Relaxed surfaces of AlGa5B6O18 (P-3)

Miller indices refer to the conventional cell with roughly a = 4.6 Å, c = 14.1 Å. A slab's termination, or an adsorbate's site, needn't be the most stable one. Unless it was free, the lattice is the bulk crystal's, which may come from another functional.

A (10-14) slab (4 Al, 24 B, 20 Ga and 72 O atoms), relaxed in r2SCAN:
120
Lattice="4.5542 0 0 0 21.1765 0 0 0 23.5183" pbc="T T F"
O 3.763 3.286 6.99
O 0.782 6.849 6.98
O 3.777 10.413 6.986
O 0.799 13.97 7.027
O 0.758 20.905 7.016
O 3.728 17.42 7.112
O 3.229 5.915 7.648
O 1.328 9.472 7.649
O 1.313 2.352 7.663
B 4.471 2.374 7.676
B 0.072 5.937 7.662
B 4.486 9.496 7.664
O 3.241 13.029 7.678
B 0.085 13.052 7.695
O 1.346 16.577 7.736
O 3.214 19.94 7.718
B 0.062 19.989 7.714
B 4.495 16.548 7.769
Ga 2.177 0.538 7.913
Ga 2.356 4.098 7.891
Ga 2.195 7.656 7.881
Ga 2.367 11.213 7.895
Ga 2.212 14.753 7.958
Al 2.367 18.215 7.979
O 3.813 1.44 8.522
O 0.727 4.997 8.505
O 3.827 8.555 8.503
O 0.737 12.104 8.529
O 3.877 15.598 8.634
O 0.764 19.083 8.554
O 1.569 0.301 9.723
O 2.978 3.843 9.698
O 1.576 7.394 9.687
O 2.986 10.947 9.699
O 2.947 17.958 9.71
O 1.543 14.463 9.754
Ga 4.515 1.193 10.406
O 0.904 2.947 10.417
Ga 0.033 4.739 10.387
O 3.649 6.493 10.401
Ga 4.524 8.287 10.378
O 0.909 10.044 10.405
Ga 0.036 11.835 10.407
O 3.657 13.602 10.43
Al 4.532 15.321 10.433
Ga 0.031 18.821 10.416
O 3.643 20.58 10.439
B 2.278 2.943 10.471
B 2.275 6.489 10.455
B 2.283 10.04 10.46
B 2.281 13.572 10.502
O 0.9 17.011 10.46
B 2.278 17.033 10.487
B 2.269 20.575 10.493
O 1.599 5.588 11.233
O 2.959 9.135 11.233
O 2.994 16.143 11.241
O 2.954 2.046 11.254
O 1.629 12.654 11.285
O 1.592 19.678 11.272
O 0.685 7.984 12.246
O 0.648 15.008 12.233
O 0.678 0.897 12.285
O 3.877 4.439 12.265
O 3.838 11.519 12.277
O 3.872 18.527 12.285
B 4.553 3.543 13.047
B 0.008 7.087 13.025
B 4.553 10.629 13.031
B 4.551 14.09 13.017
Ga 2.244 1.746 13.132
O 1.373 3.538 13.101
Ga 2.316 5.292 13.112
O 3.188 7.082 13.079
Ga 2.246 8.841 13.102
O 1.377 10.651 13.058
Al 2.299 12.34 13.085
O 3.174 14.059 13.088
Ga 2.241 15.827 13.111
O 1.368 17.618 13.113
B 4.548 17.622 13.058
Ga 2.308 19.375 13.14
B 0.002 21.172 13.063
O 3.183 21.168 13.117
O 3.853 2.642 13.82
O 0.708 6.184 13.796
O 3.884 9.704 13.809
O 0.734 13.198 13.765
O 3.846 16.714 13.819
O 0.701 20.267 13.831
O 2.955 12.064 14.884
O 1.55 1.488 15.013
O 3.019 5.045 14.996
O 1.513 8.579 14.964
O 1.54 15.558 14.989
O 3.004 19.106 15.015
Al 4.464 9.447 15.54
Ga 4.475 2.387 15.628
Ga 0.1 5.947 15.606
Ga 0.065 12.908 15.56
Ga 4.464 16.449 15.623
Ga 0.083 20.006 15.637
B 2.336 11.113 15.749
B 2.361 4.111 15.843
B 2.215 7.673 15.804
O 3.617 7.722 15.8
O 0.931 11.085 15.782
B 2.192 14.61 15.823
O 3.59 14.633 15.841
B 2.205 0.549 15.856
O 3.602 0.57 15.87
O 0.964 4.133 15.856
O 0.949 18.19 15.869
B 2.346 18.166 15.854
O 3.103 10.242 16.406
O 3.068 3.199 16.528
O 1.52 6.757 16.502
O 1.478 13.692 16.491
O 3.054 17.249 16.532
O 1.495 20.813 16.538

A (10-12) slab (3 Al, 18 B, 15 Ga and 54 O atoms), relaxed in r2SCAN:
90
Lattice="4.5542 0 0 0 16.1796 0 0 0 26.3206" pbc="T T F"
O 2.964 8.09 7.028
Ga 4.512 8.756 7.724
O 0.951 7.166 7.866
B 2.348 7.265 7.914
O 0.904 10.313 8.024
O 1.474 4.519 8.107
O 3.349 11.417 8.701
Ga 0.067 5.534 8.751
B 0.081 11.141 8.867
O 3.007 6.605 8.951
B 2.187 3.924 9.081
O 3.587 3.912 9.053
O 3.055 1.289 9.21
O 3.708 9.066 9.433
Al 2.284 10.353 9.67
Ga 4.468 2.325 9.851
O 0.801 11.403 10.034
O 0.942 0.667 10.151
B 2.343 0.672 10.162
O 1.543 3.372 10.199
O 1.343 8.65 10.256
O 1.511 14.232 10.313
B 4.528 8.617 10.417
O 0.694 5.962 10.526
Ga 0.065 15.223 10.905
Ga 2.276 7.04 10.956
O 3.608 13.512 11.195
B 2.213 13.563 11.236
O 2.997 0.085 11.269
O 2.963 10.69 11.42
O 3.18 5.38 11.509
O 3.894 8.058 11.487
O 3.844 2.705 11.637
B 0 5.389 11.58
Ga 0.005 11.864 11.785
Ga 2.252 3.749 12.13
O 1.586 12.917 12.325
O 0.904 10.105 12.496
B 2.28 10.136 12.492
O 1.355 2.073 12.634
B 4.54 2.075 12.631
O 0.678 4.818 12.619
O 0.703 15.541 12.699
O 1.558 7.395 12.781
Ga 2.277 0.398 13.16
Al 0 8.488 13.16
O 2.996 9.581 13.54
O 3.852 1.435 13.622
O 3.876 12.159 13.702
B 0.015 14.901 13.69
O 3.199 14.903 13.686
B 2.275 6.84 13.828
O 3.65 6.871 13.825
O 2.968 4.059 13.996
Ga 2.302 13.228 14.191
Ga 4.549 5.113 14.536
B 0 11.588 14.741
O 0.71 14.271 14.684
O 0.66 8.919 14.834
O 1.374 11.597 14.812
O 1.591 6.287 14.9
O 1.557 0.712 15.052
B 2.341 3.414 15.085
O 0.946 3.465 15.125
Ga 4.489 1.754 15.415
Ga 2.278 9.936 15.364
O 3.86 11.015 15.794
B 0.026 8.36 15.904
O 3.043 2.744 16.008
O 3.211 8.326 16.065
O 3.011 13.604 16.121
B 2.211 0.125 16.158
O 3.612 0.13 16.17
O 3.753 5.573 16.286
Ga 0.086 14.652 16.47
Al 2.27 6.623 16.651
O 0.846 7.911 16.887
O 1.499 15.688 17.11
B 2.367 13.052 17.24
O 0.967 13.064 17.267
O 1.547 10.371 17.37
B 4.473 5.836 17.453
O 1.205 5.559 17.62
Ga 4.487 11.442 17.57
O 3.08 12.457 18.214
O 3.651 6.663 18.297
B 2.206 9.711 18.407
O 3.603 9.81 18.455
Ga 0.042 8.22 18.597
O 1.591 8.887 19.293

A (10-13) slab (4 Al, 24 B, 20 Ga and 72 O atoms), relaxed in r2SCAN with the first 46 atoms held:
120
Lattice="4.5542 0 0 2.2771 18.4271 0 0 0 26.7926" pbc="T T F"
Ga 2.277 4.837 11.145
O 5.278 9.256 11.234
O 3.179 3.08 11.386
B 4.554 3.079 11.388
O 2.964 15.255 11.459
Ga 2.277 1.325 11.634
O 3.899 5.804 11.825
O 1.591 11.748 11.95
B 2.277 17.999 11.88
O 3.652 17.998 11.88
Ga 4.554 16.244 12.126
O 0.686 2.314 12.302
O 2.932 8.257 12.426
B 2.277 14.49 12.371
O 5.457 14.49 12.372
Ga 4.554 12.736 12.617
O 6.144 17.234 12.792
B 2.277 10.982 12.863
O 3.652 10.981 12.865
O 1.553 4.806 13.017
Ga 4.554 9.225 13.106
O 2.964 13.726 13.284
B 2.277 7.478 13.358
O 5.452 7.452 13.388
O 2.966 1.31 13.499
Al 4.554 5.765 13.637
O 1.588 10.219 13.775
B 2.277 4.051 13.917
O 3.656 4.077 13.887
O 3.867 16.23 13.991
Ga 4.554 2.304 14.169
O 3.001 6.724 14.258
O 0.902 0.548 14.41
B 2.277 0.547 14.412
O 5.241 12.722 14.482
Ga 2.277 17.22 14.658
O 1.622 3.272 14.848
B 4.554 15.466 14.904
O 5.929 15.466 14.903
O 3.868 9.216 14.973
Ga 2.277 13.712 15.149
O 5.24 18.208 15.325
O 3.18 11.958 15.395
B 4.554 11.958 15.395
O 5.209 5.725 15.45
Ga 2.277 10.204 15.641
O 5.342 11.964 6.911
O 1.62 9.866 7.04
B 1.891 11.307 7.201
O 3.081 6.405 7.4
O 3.704 9 7.712
B 2.327 8.961 7.826
Al 4.438 10.691 7.78
O 1.508 2.923 7.89
O 2.939 11.621 7.998
O 0.981 5.563 8.182
B 2.381 5.585 8.212
Ga 4.528 7.193 8.266
O 5.352 17.867 8.389
B 2.208 2.121 8.713
O 3.609 2.104 8.69
Ga 4.634 3.792 8.697
O 1.629 8.233 8.743
O 3.758 14.405 8.908
Ga 4.486 0.359 9.186
O 3.029 4.816 9.186
O 3.238 17.067 9.185
B 4.637 17.076 9.204
O 5.202 10.782 9.429
O 1.559 1.333 9.682
O 5.858 13.549 9.665
B 4.463 13.6 9.706
Ga 2.351 15.344 9.661
O 3.832 7.348 10.036
Ga 2.22 11.894 10.099
O 5.278 16.265 10.172
O 3.16 9.97 10.308
B 4.533 10.007 10.366
O 0.698 3.869 10.499
Al 2.276 8.294 10.654
O 3.845 12.751 10.66
O 1.382 6.6 10.829
B 4.561 6.579 10.929
O 3.861 0.36 10.993
O 3.866 14.651 15.755
O 1.353 8.441 15.907
B 4.537 8.432 15.883
O 3.834 2.236 16.059
Ga 2.227 6.642 16.211
O 5.24 11.161 16.257
B 4.576 4.918 16.366
O 3.201 4.955 16.459
O 3.012 17.152 16.552
O 3.806 7.679 16.764
Al 2.361 3.157 16.911
B 4.493 1.446 17.036
O 6.104 13.688 17.045
O 1.341 1.506 17.091
Ga 4.603 18.191 17.128
O 0.785 4.199 17.237
O 2.951 10.224 17.541
B 2.342 16.379 17.537
Ga 4.482 14.679 17.598
O 5.498 16.384 17.556
O 3.836 0.562 17.81
B 2.194 12.901 18.033
O 1.421 6.748 18.102
Ga 4.6 11.19 18.089
O 3.595 12.916 18.054
O 3.049 15.582 18.359
O 3.132 3.21 18.532
B 2.284 9.462 18.536
Ga 4.365 7.736 18.603
O 5.439 9.471 18.554
O 6.031 12.122 18.852
Ga 4.389 4.37 18.969
B 2.043 5.927 19.075
O 3.436 6.058 19.148
O 2.991 8.704 19.381
O 1.327 5.059 19.809
